Relaxed point defects in Sc4ZnSnS12Ga2 (P21)

Each is one defect in a periodic cell, named by the atoms that it adds and removes. Nearby atoms may have rearranged, and its site needn't be the most stable one. Unless it was free, the lattice is the bulk crystal's, which may come from another functional.

Ga in place of one S atom (Ga9S47Sc16Sn4Zn4, charge +2, atomic moments summing to 0.6 μB), relaxed in r2SCAN:
80
Lattice="-7.5024 0 10.1468 7.501 0 10.1615 -7.5017 12.4183 -0.0073" pbc="T T T"
Sc -4.954 7.715 1.749
S -2.854 7.483 3.322
S -6.699 7.44 3.457
S -2.849 2.218 3.601
S 0.925 2.189 3.614
Sc -2.788 4.82 3.677
S -6.584 11.027 4.757
Ga -0.969 2.52 4.899
Ga -4.707 2.54 4.952
Ga -2.836 8.804 5.211
S -4.721 4.793 5.322
Ga -6.544 8.822 5.252
S -0.959 4.757 5.39
S -4.697 8.445 6.544
S -8.483 8.508 6.488
Sc -8.432 11.129 6.487
Sc -4.757 11.099 6.502
S -0.988 8.414 6.555
S -4.706 1.261 6.827
S -0.971 1.278 6.793
S 2.797 1.268 6.827
Ga -8.289 6.153 8.002
S -10.339 11.229 8.345
S -6.595 11.172 8.347
S -2.846 11.247 8.337
S -6.68 3.95 8.619
S 0.807 4.021 8.559
S -2.771 4.059 8.587
Sc -6.641 1.266 8.68
Sc 0.852 1.345 8.675
Sc -2.773 1.447 8.682
Sc 4.716 1.438 8.681
Sn 2.715 3.8 9.948
S -2.856 7.638 9.92
Sn -4.699 3.766 9.956
S 1.002 7.534 10.039
S -6.651 7.558 10.037
Zn -0.963 3.646 10.074
Zn -8.468 3.567 10.164
Sn -10.336 9.802 10.305
Zn -6.602 9.91 10.255
Zn 0.905 9.864 10.271
S -0.968 1.337 10.357
S 6.519 1.281 10.376
S -4.706 1.395 10.395
S 2.786 1.43 10.399
Sn -2.819 10.03 10.398
Sc -0.948 7.527 11.627
Sc -4.717 7.669 11.658
S -8.425 10.174 11.724
S -12.256 10.258 11.705
S -4.791 10.263 11.739
S -0.882 10.187 11.767
Sc -8.243 7.578 11.936
S -8.473 5.016 11.953
S -4.712 5.044 11.985
S -0.962 4.954 11.969
S 2.822 5.1 11.976
S -2.84 7.462 13.502
S -6.475 7.427 13.628
S -2.832 2.219 13.769
S 0.924 2.194 13.776
Sc -6.622 4.764 13.834
Sc -2.799 4.833 13.812
Sc 0.885 4.773 13.802
S -6.583 10.961 14.931
S -10.335 11.034 14.976
S -2.846 11.047 14.969
Ga -4.702 2.538 15.099
Ga -0.961 2.498 15.077
Ga -2.89 8.815 15.323
S -4.708 4.784 15.486
Ga -6.57 8.755 15.486
S -0.949 4.764 15.55
Sc -8.421 11.041 16.648
S -4.67 8.445 16.747
Sc -4.747 11.09 16.662
S -0.96 1.243 16.956
S -6.591 11.134 18.513
S -2.774 4.047 18.804

Ga in place of one S atom (Ga9S47Sc16Sn4Zn4, charge -2, atomic moments summing to 0.6 μB), loosely relaxed in r2SCAN:
80
Lattice="-7.5024 0 10.1468 7.501 0 10.1615 -7.5017 12.4183 -0.0073" pbc="T T T"
Sc -4.719 7.57 1.649
S -6.574 7.445 3.45
S -2.756 7.44 3.417
S -2.822 2.145 3.606
S 0.953 2.134 3.616
Sc -2.822 4.774 3.568
S -6.573 10.92 4.848
Ga -4.699 2.469 4.928
Ga -0.941 2.502 4.905
S -0.931 4.747 5.247
S -4.691 4.7 5.326
Ga -6.584 8.692 5.326
Ga -2.811 8.715 5.274
S -4.678 8.371 6.598
S -0.941 8.353 6.633
Sc -8.389 11.029 6.608
Sc -4.763 11.013 6.581
S -0.961 1.173 6.74
S -8.443 8.381 6.65
S -4.745 1.134 6.793
S 2.867 1.143 6.794
S -6.898 3.444 8.088
S 0.675 3.944 8.194
S -2.612 4.034 8.257
S -6.546 11.19 8.43
S -2.815 11.152 8.409
S -10.332 11.269 8.41
Sc 0.872 1.502 8.643
Sc -2.786 1.606 8.638
Sc -6.458 1.166 8.951
Sc 4.523 1.279 8.958
Sn -4.813 4.358 9.422
Sn 2.831 4.408 9.363
Zn -8.448 3.51 9.916
Zn -0.936 3.726 9.875
S -6.505 7.543 10.028
S -10.322 7.612 9.989
S -2.815 7.585 10.026
S 0.993 7.5 10.052
S -0.967 1.421 10.305
S -4.618 1.879 10.346
Zn 0.974 9.791 10.348
Zn -6.538 9.855 10.296
S 2.687 1.931 10.352
Sn -10.289 9.986 10.439
S 6.523 1.219 10.456
Sn -2.783 9.943 10.5
Sc -8.365 7.481 11.657
Sc -0.857 7.479 11.709
S -8.436 4.89 11.792
Sc -4.739 7.582 11.807
S -8.339 10.171 11.79
S -0.823 10.163 11.823
S -12.236 10.256 11.801
S -4.749 10.268 11.807
S -0.929 4.937 11.851
S -4.667 5.078 12.038
S 2.83 5.066 12.041
S -2.88 2.189 13.61
S 1.012 2.168 13.63
S -6.602 7.421 13.601
S -2.775 7.463 13.571
Sc -6.545 4.744 13.716
Sc -2.811 4.817 13.71
Sc 0.966 4.781 13.705
Ga -0.941 2.494 14.801
S -6.595 10.933 15.031
Ga -4.661 2.473 15.074
S -2.795 10.941 15.065
S -10.273 10.974 15.098
S -0.923 4.779 15.339
Ga -2.783 8.707 15.45
S -4.68 4.703 15.475
Ga -6.553 8.684 15.465
Sc -4.706 11.003 16.722
S -4.674 8.361 16.756
Sc -8.393 10.889 16.781
Ga -0.969 2.005 17.138
S -2.508 3.527 18.24
S -6.557 11.062 18.574

Ga in place of one Zn atom (Ga9S48Sc16Sn4Zn3, charge +1), relaxed in r2SCAN:
80
Lattice="-7.5024 0 10.1468 7.501 0 10.1615 -7.5017 12.4183 -0.0073" pbc="T T T"
Sc -4.758 7.667 1.543
S -6.565 7.423 3.408
S -2.815 7.434 3.382
S -2.821 2.176 3.567
S 0.944 2.162 3.572
Sc -2.773 4.792 3.645
S -6.568 10.935 4.792
Ga -4.69 2.507 4.9
Ga -0.943 2.473 4.869
S -4.694 4.751 5.294
Ga -6.56 8.698 5.279
Ga -2.809 8.708 5.263
S -0.94 4.708 5.363
Sc -8.423 10.992 6.481
Sc -4.711 11.02 6.479
S -8.447 8.387 6.579
S -4.684 8.399 6.587
S -0.945 8.38 6.592
S -0.931 1.198 6.749
S -4.684 1.225 6.771
S 2.806 1.211 6.783
S -10.32 11.241 8.33
S -2.829 11.243 8.339
S -6.562 11.154 8.394
S -6.658 4.017 8.517
S 0.844 4.024 8.529
S -2.739 4.076 8.545
Sc -6.627 1.337 8.617
Sc 0.877 1.393 8.639
Sc -2.753 1.473 8.612
Sc 4.746 1.478 8.62
Sn -4.713 3.798 9.867
Sn 2.792 3.822 9.888
Zn -8.437 3.645 10.017
Zn -0.937 3.659 10.04
S -10.308 7.617 9.974
S -6.554 7.632 9.981
S -2.836 7.615 9.98
S 0.954 7.558 10.009
S -0.954 1.343 10.305
S 6.542 1.339 10.309
S -4.684 1.425 10.325
S 2.815 1.44 10.336
Ga -6.571 9.878 10.258
Zn 0.931 9.873 10.277
Sn -10.314 9.995 10.371
Sn -2.773 9.994 10.378
Sc -8.416 7.486 11.724
Sc -0.874 7.53 11.688
Sc -4.719 7.626 11.735
S -8.323 10.24 11.723
S -12.244 10.286 11.745
S -4.792 10.297 11.707
S -0.869 10.214 11.778
S -8.435 4.944 11.922
S -4.697 5.025 11.942
S -0.946 4.95 11.939
S 2.819 5.032 11.963
S -2.822 7.436 13.536
S -6.565 7.416 13.564
S -2.827 2.176 13.721
S 0.943 2.17 13.726
Sc -6.609 4.764 13.799
Sc -2.769 4.794 13.794
Sc 0.888 4.776 13.793
S -6.569 10.92 14.933
Ga -0.946 2.481 15.019
S -10.304 10.949 14.986
S -2.819 10.951 14.992
Ga -4.691 2.498 15.058
Ga -6.561 8.691 15.446
Ga -2.825 8.711 15.417
S -4.695 4.743 15.451
S -0.943 4.716 15.514
S -4.685 8.393 16.746
Sc -8.389 11 16.665
Sc -4.747 11.032 16.661
S -0.946 1.209 16.897
S -6.564 11.16 18.519
S -2.743 4.082 18.697

Ga in place of one Zn atom (Ga9S48Sc16Sn4Zn3, charge -1), loosely relaxed in r2SCAN:
80
Lattice="-7.5024 0 10.1468 7.501 0 10.1615 -7.5017 12.4183 -0.0073" pbc="T T T"
Sc -4.7 7.818 1.553
S -5.045 10.196 1.968
S -6.585 7.367 3.421
S -2.812 7.407 3.432
S 0.949 2.141 3.519
S -2.818 2.168 3.528
Sc -2.764 4.804 3.58
Ga -4.699 2.506 4.844
Ga -0.93 2.474 4.817
S -6.586 10.927 4.851
S -4.697 4.738 5.244
S -0.935 4.7 5.315
Ga -6.595 8.683 5.262
Ga -2.813 8.694 5.29
Sc -8.524 10.982 6.49
Sc -4.752 10.976 6.527
S -8.474 8.36 6.56
S -4.708 8.37 6.59
S -0.928 8.358 6.6
S -4.738 1.244 6.709
S -0.888 1.212 6.687
S 2.809 1.185 6.77
S -10.333 11.253 8.165
S -2.825 11.227 8.347
S -6.595 11.132 8.444
Sc -2.765 1.347 8.477
S -6.663 3.992 8.5
S -2.746 4.04 8.473
S 0.849 4 8.505
Sc -6.633 1.304 8.597
Sc 0.872 1.355 8.618
Sc 4.74 1.462 8.613
Sn -4.694 3.76 9.815
Sn 2.786 3.823 9.884
Zn -0.967 3.642 9.979
Zn -8.435 3.655 10.023
S -6.551 7.644 9.978
S -2.825 7.571 9.959
S 0.981 7.575 9.998
S -10.291 8.174 10.141
S -0.976 1.335 10.245
S 6.537 1.337 10.299
S -4.675 1.395 10.272
S 2.81 1.434 10.326
Ga -6.596 9.889 10.361
Sn -2.763 9.948 10.364
Zn 0.976 9.888 10.356
Sn -10.333 10.715 10.895
Sc -0.833 7.521 11.654
Sc -4.73 7.61 11.713
Sc -8.448 7.673 11.719
S -4.727 10.268 11.716
S -0.897 10.185 11.78
S -0.948 4.921 11.892
S -8.445 4.987 11.888
S -4.689 4.992 11.893
S 2.826 5.063 11.927
S -8.025 10.132 12.087
S -2.813 7.381 13.508
S -6.524 7.356 13.583
S -2.825 2.131 13.7
S 0.932 2.15 13.68
Sc -6.62 4.766 13.732
Sc -2.77 4.766 13.749
Sc 0.893 4.777 13.74
S -2.831 10.895 14.887
Ga -4.7 2.456 15.027
Ga -0.941 2.451 14.996
S -10.308 10.935 15.042
S -6.56 10.91 14.979
S -4.693 4.694 15.408
Ga -6.536 8.675 15.433
Ga -2.832 8.673 15.379
S -0.946 4.682 15.475
S -4.669 8.367 16.732
Sc -8.353 10.962 16.7
Sc -4.665 11.024 16.67
S -0.956 1.189 16.885
S -6.538 11.15 18.557
S -2.748 4.065 18.687

Ga in place of one Sc atom (Ga9S48Sc15Sn4Zn4, charge -2), relaxed in r2SCAN:
80
Lattice="-7.5024 0 10.1468 7.501 0 10.1615 -7.5017 12.4183 -0.0073" pbc="T T T"
Sc -4.743 7.547 1.659
S -2.769 7.451 3.433
S -6.613 7.432 3.459
S 0.925 2.149 3.588
S -2.839 2.156 3.609
Sc -2.856 4.802 3.644
S -6.616 10.948 4.812
Ga -0.968 2.442 4.923
Ga -4.685 2.476 4.958
S -10.223 10.962 4.952
S -0.951 4.692 5.329
Ga -6.567 8.722 5.297
Ga -2.796 8.733 5.282
S -4.692 4.7 5.417
Ga -8.334 11.029 6.46
Sc -4.746 11.048 6.537
S -4.681 8.406 6.588
S -0.924 8.379 6.605
S -8.437 8.517 6.627
S -0.946 1.062 6.739
S 2.824 1.199 6.732
S -4.682 1.182 6.821
S 0.564 3.829 8.155
S -6.64 11.164 8.309
S -10.286 11.189 8.376
S -2.831 11.252 8.361
S -6.631 3.973 8.526
Sc 0.919 1.444 8.633
Sc 4.694 1.593 8.614
S -2.766 4.021 8.553
Sc -6.657 1.325 8.663
Sc -2.718 1.413 8.668
Sn 2.748 4.427 9.398
Zn -8.501 3.672 9.95
Sn -4.712 3.759 9.89
Zn -0.883 3.64 9.964
S -6.561 7.52 9.988
S -10.352 7.604 10.012
S -2.823 7.608 9.974
S 0.967 7.538 10.057
S 2.803 1.91 10.195
Zn -6.616 9.847 10.189
S -0.938 1.335 10.345
S 6.521 1.359 10.326
Zn 0.944 9.843 10.338
S -4.686 1.383 10.359
Sn -10.33 9.986 10.447
Sn -2.797 9.996 10.397
Sc -8.396 7.508 11.679
Sc -0.881 7.504 11.693
Sc -4.767 7.652 11.676
S -4.79 10.262 11.701
S -12.272 10.242 11.821
S -8.348 10.178 11.765
S -0.881 10.189 11.795
S -8.482 4.934 11.898
S -0.902 4.929 11.897
S -4.688 5.009 11.943
S 2.828 5.048 12.139
S -2.829 7.429 13.538
S -6.564 7.403 13.559
S -2.793 2.176 13.732
Sc -6.66 4.744 13.75
S 0.965 2.154 13.764
Sc -2.726 4.789 13.751
Sc 0.994 4.78 13.79
Ga -4.685 2.509 15.038
S -6.525 10.908 14.982
S -10.301 10.966 15.028
Ga -0.911 2.494 15.057
S -4.695 4.75 15.391
Ga -6.544 8.675 15.442
Ga -2.797 8.71 15.418
S -0.921 4.737 15.472
S -4.668 8.358 16.742
Sc -8.386 11.006 16.701
Sc -4.716 11.01 16.746
S -0.912 1.163 16.891
S -2.496 3.973 18.35
S -6.559 11.129 18.569

Ga in place of one Sn atom (Ga9S48Sc16Sn3Zn4, charge -3), relaxed in r2SCAN:
80
Lattice="-7.5024 0 10.1468 7.501 0 10.1615 -7.5017 12.4183 -0.0073" pbc="T T T"
Sc -4.766 7.572 1.661
S -6.635 7.453 3.449
S -2.77 7.465 3.429
S -2.842 2.179 3.585
S 0.923 2.159 3.578
Sc -2.865 4.832 3.626
Ga -4.687 2.487 4.943
Ga -0.973 2.49 4.887
S -6.541 10.93 4.864
S -0.949 4.73 5.305
Ga -6.564 8.706 5.316
Ga -2.805 8.709 5.307
S -4.698 4.708 5.403
S -0.932 8.333 6.621
S -8.46 8.366 6.602
S -4.688 8.356 6.613
Sc -8.376 10.993 6.571
Sc -4.701 11.007 6.65
S -0.979 1.153 6.721
S 2.818 1.181 6.735
S -4.688 1.179 6.8
S 0.589 3.874 8.161
S -10.329 11.206 8.392
S -6.572 11.175 8.411
S -6.628 3.976 8.512
S -2.767 4.039 8.542
S -2.826 11.167 8.465
Sc -2.728 1.444 8.64
Sc 0.926 1.475 8.617
Sc 4.693 1.511 8.634
Sc -6.657 1.318 8.654
Sn 2.788 4.43 9.388
Zn -8.499 3.655 9.93
Sn -4.712 3.78 9.884
Zn -0.873 3.672 9.957
S -10.339 7.612 10.025
S -6.553 7.556 9.997
S -2.822 7.661 9.96
S 0.978 7.547 10.053
S 2.799 1.915 10.197
S -4.682 1.402 10.345
S -0.944 1.355 10.312
S 6.542 1.353 10.333
Zn -6.511 9.881 10.304
Ga -2.802 9.929 10.394
Zn 0.881 9.856 10.358
Sn -10.316 9.983 10.473
Sc -0.929 7.595 11.642
Sc -4.697 7.728 11.642
Sc -8.363 7.519 11.682
S -0.981 10.179 11.71
S -4.652 10.253 11.685
S -8.34 10.194 11.791
S -12.277 10.259 11.809
S -8.484 4.938 11.876
S -0.906 4.948 11.888
S -4.685 5.026 11.931
S 2.812 5.065 12.135
S -2.825 7.406 13.536
S -6.54 7.406 13.55
S -2.798 2.161 13.734
Sc -6.649 4.767 13.725
Sc -2.72 4.786 13.724
S 0.961 2.162 13.758
Sc 0.971 4.805 13.772
Ga -4.688 2.498 15.042
S -6.595 10.898 15.009
Ga -0.916 2.479 15.061
S -10.305 10.943 15.08
S -2.816 10.931 15.051
S -4.694 4.74 15.377
Ga -6.576 8.668 15.439
Ga -2.814 8.695 15.406
S -0.93 4.722 15.464
S -4.686 8.354 16.738
Sc -4.75 10.994 16.707
Sc -8.439 10.972 16.801
S -0.915 1.14 16.892
S -2.488 3.899 18.321
S -6.543 11.135 18.581

Sn in place of one S atom (Ga8S47Sc16Sn5Zn4, charge -2), loosely relaxed in r2SCAN:
80
Lattice="-7.5024 0 10.1468 7.501 0 10.1615 -7.5017 12.4183 -0.0073" pbc="T T T"
Sc -4.789 7.547 1.704
S -2.81 7.438 3.42
S -6.641 7.458 3.471
S -2.843 2.187 3.635
S 0.93 2.195 3.614
Sc -2.862 4.817 3.645
S -6.562 11.006 4.808
Ga -0.964 2.54 4.917
Ga -4.706 2.53 4.968
Ga -6.56 8.793 5.294
Ga -2.811 8.752 5.268
S -4.706 4.759 5.407
S -0.967 4.777 5.352
Sc -4.748 11.066 6.546
S -8.447 8.444 6.584
S -4.69 8.429 6.594
S -0.931 8.389 6.587
Sc -8.418 11.089 6.574
S -4.675 1.247 6.825
S 2.844 1.233 6.782
S -0.899 1.27 6.777
S 0.744 4.05 8.334
S -10.307 11.308 8.328
S -6.542 11.228 8.396
S -2.825 11.232 8.374
S -6.604 3.953 8.574
S -2.728 4.072 8.577
Sc -6.603 1.285 8.683
Sc -2.69 1.428 8.666
Sc 0.976 1.518 8.675
Sc 4.745 1.492 8.672
Sn -10.191 6.78 9.129
Sn 2.902 4.477 9.493
Sn -4.666 3.758 9.92
Zn -8.412 3.569 10.036
Zn -0.858 3.705 10.007
S -6.599 7.491 9.98
S -2.842 7.614 9.965
S 0.959 7.513 10.058
Sn -10.497 9.48 10.116
Zn -6.683 9.839 10.229
S -0.875 1.401 10.339
S 2.869 1.978 10.265
S 6.572 1.27 10.369
S -4.641 1.391 10.385
Zn 0.964 9.844 10.358
Sn -2.829 9.998 10.424
S -8.567 10.057 11.568
Sc -8.414 7.483 11.726
Sc -0.904 7.524 11.688
Sc -4.788 7.645 11.656
S -4.83 10.245 11.719
S -12.22 10.158 11.757
S -0.89 10.184 11.79
S -8.478 4.866 11.945
S -0.937 4.955 11.949
S -4.689 5.019 11.972
S 2.753 4.977 12.127
S -2.848 7.443 13.532
S -6.575 7.426 13.556
S -2.81 2.201 13.77
S 0.938 2.189 13.792
Sc -6.656 4.794 13.783
Sc -2.751 4.821 13.8
Sc 0.931 4.81 13.829
S -10.297 10.984 15.036
S -6.557 10.961 14.955
S -2.8 10.976 14.989
Ga -4.693 2.536 15.08
Ga -0.934 2.504 15.095
S -4.703 4.776 15.449
Ga -6.562 8.741 15.42
Ga -2.811 8.747 15.395
S -0.949 4.748 15.528
S -4.684 8.415 16.717
Sc -8.371 11.007 16.697
Sc -4.678 11.077 16.704
S -0.893 1.164 16.925
S -2.408 3.862 18.391
S -6.538 11.116 18.56

Sn in place of one S atom (Ga8S47Sc16Sn5Zn4, charge -1, atomic moments summing to 0.5 μB), loosely relaxed in r2SCAN:
80
Lattice="-7.5024 0 10.1468 7.501 0 10.1615 -7.5017 12.4183 -0.0073" pbc="T T T"
Sc -4.919 7.657 1.837
S -2.806 7.457 3.375
S -6.719 7.439 3.531
S -2.849 2.174 3.603
S 0.92 2.171 3.599
Sc -2.869 4.804 3.612
S -6.585 10.966 4.847
Ga -0.98 2.511 4.9
Ga -4.696 2.499 4.957
Ga -2.808 8.767 5.24
S -0.976 4.754 5.316
S -4.706 4.733 5.373
Ga -6.567 8.762 5.361
S -8.478 8.421 6.633
S -4.666 8.416 6.597
S -0.951 8.375 6.582
Sc -8.414 11.086 6.613
Sc -4.744 11.065 6.562
S -4.655 1.223 6.829
S 2.841 1.233 6.772
S -0.92 1.253 6.782
S 0.708 4.045 8.308
S -10.319 11.245 8.394
S -6.536 11.234 8.416
S -2.824 11.259 8.381
S -6.587 3.967 8.548
Sc 4.757 1.522 8.641
S -2.728 4.045 8.562
Sc -6.597 1.298 8.671
Sc -2.692 1.419 8.699
Sc 0.973 1.529 8.666
Sn -10.139 6.597 8.872
Sn 2.846 4.468 9.482
Sn -4.663 3.766 9.91
Zn -8.385 3.592 10.012
Zn -0.87 3.699 10
S -6.584 7.529 9.987
S -2.84 7.641 9.961
S 0.981 7.544 10.107
S 2.885 2.016 10.247
Sn -10.446 9.5 10.206
S 6.569 1.301 10.349
S -0.863 1.397 10.347
Zn -6.654 9.877 10.268
S -4.651 1.398 10.387
Zn 0.959 9.881 10.375
Sn -2.825 10.033 10.435
Sc -8.327 7.532 11.747
Sc -0.943 7.533 11.687
Sc -4.758 7.663 11.664
S -8.513 10.092 11.652
S -12.225 10.218 11.786
S -0.893 10.196 11.81
S -4.81 10.261 11.757
S -8.503 4.927 11.896
S -0.941 4.961 11.93
S -4.694 5.029 11.956
S 2.756 5.092 12.089
S -2.852 7.437 13.542
S -6.553 7.409 13.566
S -2.808 2.186 13.747
S 0.949 2.161 13.772
Sc -6.66 4.758 13.757
Sc -2.755 4.799 13.775
Sc 0.934 4.762 13.795
S -6.543 10.928 14.979
S -10.302 10.997 15.04
S -2.8 10.971 15.033
Ga -4.691 2.518 15.057
Ga -0.932 2.486 15.073
S -4.713 4.76 15.42
Ga -6.568 8.712 15.448
Ga -2.821 8.745 15.404
S -0.94 4.734 15.49
S -4.678 8.383 16.747
Sc -8.377 11.002 16.704
Sc -4.693 11.061 16.735
S -0.883 1.158 16.908
S -2.368 3.889 18.336
S -6.552 11.122 18.57

Sn in place of one S atom (Ga8S47Sc16Sn5Zn4, charge -3, atomic moments summing to 0.6 μB), loosely relaxed in r2SCAN:
80
Lattice="-7.5024 0 10.1468 7.501 0 10.1615 -7.5017 12.4183 -0.0073" pbc="T T T"
Sc -4.752 7.576 1.683
S -2.785 7.458 3.424
S -6.625 7.467 3.473
S -2.848 2.198 3.619
S 0.927 2.193 3.601
Sc -2.87 4.845 3.633
S -6.565 10.996 4.822
Ga -0.97 2.543 4.902
Ga -4.704 2.535 4.957
S -0.963 4.776 5.336
Ga -2.807 8.741 5.281
Ga -6.571 8.781 5.306
S -4.698 4.753 5.426
S -8.448 8.427 6.604
S -4.692 8.42 6.601
S -0.924 8.384 6.601
Sc -8.423 11.074 6.585
Sc -4.751 11.053 6.558
S -0.932 1.239 6.742
S -4.685 1.242 6.81
S 2.833 1.214 6.757
S 0.677 3.956 8.256
S -10.317 11.319 8.33
S -6.552 11.199 8.395
S -2.819 11.218 8.372
Sc -2.703 1.436 8.647
Sc 0.95 1.49 8.649
S -6.625 3.963 8.561
S -2.745 4.08 8.573
Sc -6.62 1.298 8.669
Sc 4.723 1.489 8.651
Sn -10.238 6.878 9.306
Sn 2.841 4.413 9.493
Sn -4.688 3.775 9.905
Zn -8.455 3.589 10.005
Zn -0.862 3.691 9.984
S -6.527 7.524 9.988
S -2.824 7.629 9.991
S 0.949 7.524 10.061
S 2.837 1.865 10.233
Sn -10.399 9.525 10.163
S -0.907 1.39 10.329
Zn -6.659 9.85 10.263
S 6.563 1.285 10.351
S -4.658 1.406 10.365
Zn 0.984 9.844 10.358
Sn -2.811 10.008 10.439
Sc -8.42 7.514 11.686
Sc -0.884 7.525 11.703
Sc -4.78 7.663 11.69
S -8.497 10.108 11.655
S -12.196 10.193 11.74
S -4.801 10.271 11.742
S -0.869 10.198 11.796
S -8.477 4.88 11.927
S -0.925 4.95 11.936
S -4.685 5.022 11.965
S 2.763 5.016 12.16
S -2.832 7.43 13.549
S -6.57 7.421 13.56
S -2.804 2.193 13.757
S 0.941 2.198 13.781
Sc -6.66 4.799 13.759
Sc -2.741 4.812 13.784
Sc 0.956 4.832 13.828
S -6.555 10.949 14.966
S -2.803 10.95 14.999
Ga -4.692 2.528 15.064
Ga -0.928 2.504 15.087
S -10.297 10.976 15.051
S -4.701 4.766 15.426
Ga -6.559 8.727 15.424
Ga -2.808 8.723 15.419
S -0.948 4.743 15.517
S -4.688 8.406 16.733
Sc -8.371 11.002 16.707
Sc -4.679 11.068 16.713
S -0.894 1.153 16.908
S -2.447 3.85 18.37
S -6.54 11.125 18.563

Sn in place of one Zn atom (Ga8S48Sc16Sn5Zn3, charge +2), loosely relaxed in r2SCAN:
80
Lattice="-7.5024 0 10.1468 7.501 0 10.1615 -7.5017 12.4183 -0.0073" pbc="T T T"
Sc -4.773 7.65 1.554
S -6.566 7.412 3.417
S -2.835 7.419 3.407
S -2.828 2.166 3.56
S 0.943 2.164 3.558
Sc -2.785 4.766 3.666
S -6.566 10.938 4.748
Ga -4.696 2.494 4.899
Ga -0.944 2.471 4.852
S -4.698 4.739 5.307
Ga -6.561 8.707 5.272
Ga -2.797 8.701 5.282
S -0.943 4.702 5.37
Sc -8.458 11.015 6.392
Sc -4.671 11.042 6.389
S -8.444 8.42 6.586
S -4.689 8.432 6.592
S -0.948 8.377 6.619
S -0.937 1.202 6.732
S -4.684 1.22 6.773
S 2.809 1.216 6.767
S -10.299 11.244 8.315
S -6.559 11.25 8.298
S -2.848 11.249 8.326
S -6.658 4.023 8.521
S -2.741 4.085 8.54
S 0.846 4.09 8.533
Sc -6.628 1.339 8.62
Sc -2.753 1.484 8.606
Sc 0.875 1.505 8.606
Sc 4.746 1.495 8.615
Sn -4.71 3.789 9.862
Sn 2.803 3.852 9.887
Zn -8.437 3.641 10.014
Zn -0.943 3.683 10.039
S -10.301 7.603 9.986
S -6.555 7.572 10.003
S -2.843 7.595 9.988
S 0.956 7.55 10.007
S 6.536 1.337 10.307
S -4.677 1.419 10.323
S -0.933 1.362 10.284
S 2.799 1.463 10.311
Sn -6.568 9.937 10.268
Zn 0.928 9.864 10.274
Sn -10.383 9.979 10.336
Sn -2.712 9.972 10.337
Sc -0.859 7.511 11.695
Sc -8.464 7.426 11.789
Sc -4.666 7.561 11.802
S -0.859 10.208 11.782
S -12.264 10.282 11.752
S -8.423 10.267 11.787
S -4.695 10.311 11.776
S -8.439 4.927 11.933
S -0.946 4.947 11.949
S -4.694 5.003 11.953
S 2.82 5.03 11.975
S -6.565 7.422 13.573
S -2.8 7.424 13.561
S -2.821 2.165 13.713
S 0.942 2.158 13.722
Sc -6.608 4.754 13.819
Sc -2.76 4.769 13.811
Sc 0.889 4.76 13.804
S -10.266 10.936 14.944
S -6.569 10.902 14.933
Ga -4.69 2.496 15.041
Ga -0.942 2.47 15.019
S -2.856 10.937 14.953
Ga -2.841 8.703 15.44
S -4.692 4.738 15.457
S -0.939 4.705 15.525
Ga -6.563 8.677 15.476
Sc -8.38 11.005 16.668
Sc -4.756 11.037 16.665
S -4.687 8.389 16.775
S -0.945 1.204 16.898
S -6.565 11.157 18.523
S -2.735 4.098 18.693

Sn in place of one Zn atom (Ga8S48Sc16Sn5Zn3, charge +1, atomic moments summing to 0.7 μB), loosely relaxed in r2SCAN:
80
Lattice="-7.5024 0 10.1468 7.501 0 10.1615 -7.5017 12.4183 -0.0073" pbc="T T T"
Sc -4.77 7.644 1.547
S -6.568 7.393 3.409
S -2.849 7.406 3.408
S -2.831 2.172 3.542
S 0.95 2.179 3.542
Sc -2.784 4.784 3.634
S -6.566 10.91 4.674
Ga -0.945 2.495 4.822
Ga -4.693 2.483 4.893
S -4.702 4.726 5.288
S -0.946 4.72 5.343
Ga -6.561 8.698 5.262
Ga -2.813 8.709 5.27
Sc -8.402 11.036 6.384
Sc -4.727 11.065 6.378
S -8.437 8.427 6.575
S -4.696 8.44 6.581
S -0.966 8.369 6.619
S -0.975 1.233 6.693
S 2.853 1.247 6.727
S -4.692 1.207 6.774
S -6.557 11.276 8.13
S -10.271 11.225 8.342
S -2.878 11.232 8.35
Sc 0.881 1.431 8.509
S -6.655 4.012 8.529
S -2.74 4.067 8.548
S 0.845 4.056 8.499
Sc -6.624 1.331 8.626
Sc -2.754 1.462 8.597
Sc 4.748 1.471 8.608
Sn -4.708 3.787 9.878
Sn 2.785 3.813 9.868
Zn -8.44 3.642 10.02
Zn -0.921 3.644 10.02
S 0.95 7.538 10.01
S -10.306 7.612 9.989
S -2.846 7.603 9.991
S -6.555 7.712 10.067
S -0.909 1.325 10.241
S 6.534 1.334 10.306
S -4.671 1.408 10.323
S 2.784 1.42 10.273
Zn 0.92 9.846 10.283
Sn -10.365 9.985 10.389
Sn -2.732 9.977 10.386
Sn -6.582 10.151 10.423
Sc -0.871 7.506 11.691
Sc -8.444 7.489 11.778
Sc -4.69 7.62 11.792
S -0.844 10.193 11.791
S -12.288 10.267 11.756
S -8.442 4.947 11.926
S -0.938 4.931 11.926
S -4.686 5.024 11.949
S 2.812 5.016 11.952
S -8.551 10.184 11.99
S -4.58 10.246 11.96
S -6.567 7.421 13.592
S -2.793 7.408 13.562
S 0.941 2.144 13.724
S -2.803 2.171 13.694
Sc -6.609 4.775 13.789
Sc -2.752 4.785 13.784
Sc 0.889 4.753 13.785
Ga -4.67 2.518 15.01
Ga -0.94 2.465 15.021
S -10.264 10.947 14.978
S -6.571 10.9 14.977
S -2.857 10.95 14.985
S -4.683 4.752 15.43
Ga -2.823 8.714 15.427
S -0.935 4.699 15.511
Ga -6.568 8.673 15.493
Sc -8.398 10.991 16.702
Sc -4.74 11.019 16.698
S -4.672 8.38 16.769
S -0.936 1.195 16.903
S -6.566 11.151 18.541
S -2.739 4.077 18.696
